Zr8FeNi3 (P422)

This crystal was modelled from Zr2Ge (I4/mcm; itself a constructed crystal) by replacing Ge by Ni, then replacing 25% of the Ni by Fe in an ordered pattern.

Structure relaxed by r2SCAN in our DFT code. Relaxed separately: the hybrid HSE06 (our DFT code) and PBEsol (our DFT code).

Computing times, on virtual CPUs of a shared AMD EPYC server
Method | k-points | One run
r2SCAN (our DFT code) | 7×5×5 | 94 s on 1 CPU
PBEsol (our DFT code) | 7×5×5 | 69 s on 1 CPU
LAK (VASP) | 7×5×5 | not given
HSE06 (our DFT code) | 7×5×5 | 87 s on 8 CPUs
One run is the wall time to compute the 12-atom cell from scratch, at fixed geometry with those k-points, plus any analysis of its bands, orbitals and charges, which differs between methods.

The properties listed below are for a state with no moment on Fe or Ni. HSE06 tends to make a metal's bands too wide and its moments too large, so a GGA is often nearer to measurement. The density of states is a broadened average over interpolated bands, and can be 20% or more from the value at the Fermi level itself.

The crystal is tetragonal (P422). Its primitive cell in POSCAR format:
Zr8FeNi3
1.0
0 0 5.3936
-6.3914 0 0
0 -6.3914 0
Fe Ni Zr
1 3 8
Direct
0.25 0 0
0.75 0.5 0.5
0.75 0 0
0.25 0.5 0.5
0.002 0.8357 0.3291
0.498 0.3291 0.8357
0.498 0.6709 0.1643
0.002 0.1643 0.6709
0.002 0.6709 0.8357
0.498 0.1643 0.3291
0.498 0.8357 0.6709
0.002 0.3291 0.1643

At 0 K, r2SCAN finds no imaginary vibration at the zone centre. Its r2SCAN energy of mixing from Zr2Ni and Zr2Fe in the I4/mcm structure is +9 meV/atom.

Formation energy (eV/atom): r2SCAN gives −0.215, HSE06 gives −0.119, PBEsol gives −0.301
Volume per atom (Å³): r2SCAN gives 18.36, HSE06 gives 18.42, PBEsol gives 17.71
Bulk modulus (GPa): PBEsol gives 128
Density of states within 0.4 eV of E_F (states/eV per atom): r2SCAN gives 1.11, HSE06 gives 0.74, PBEsol gives 1.18
Shear modulus (GPa): PBEsol gives 26
Debye temperature from elasticity (K): PBEsol gives 242

It has no band gap in r2SCAN, and the states at the Fermi level are mainly Zr d. It has none in HSE06 either.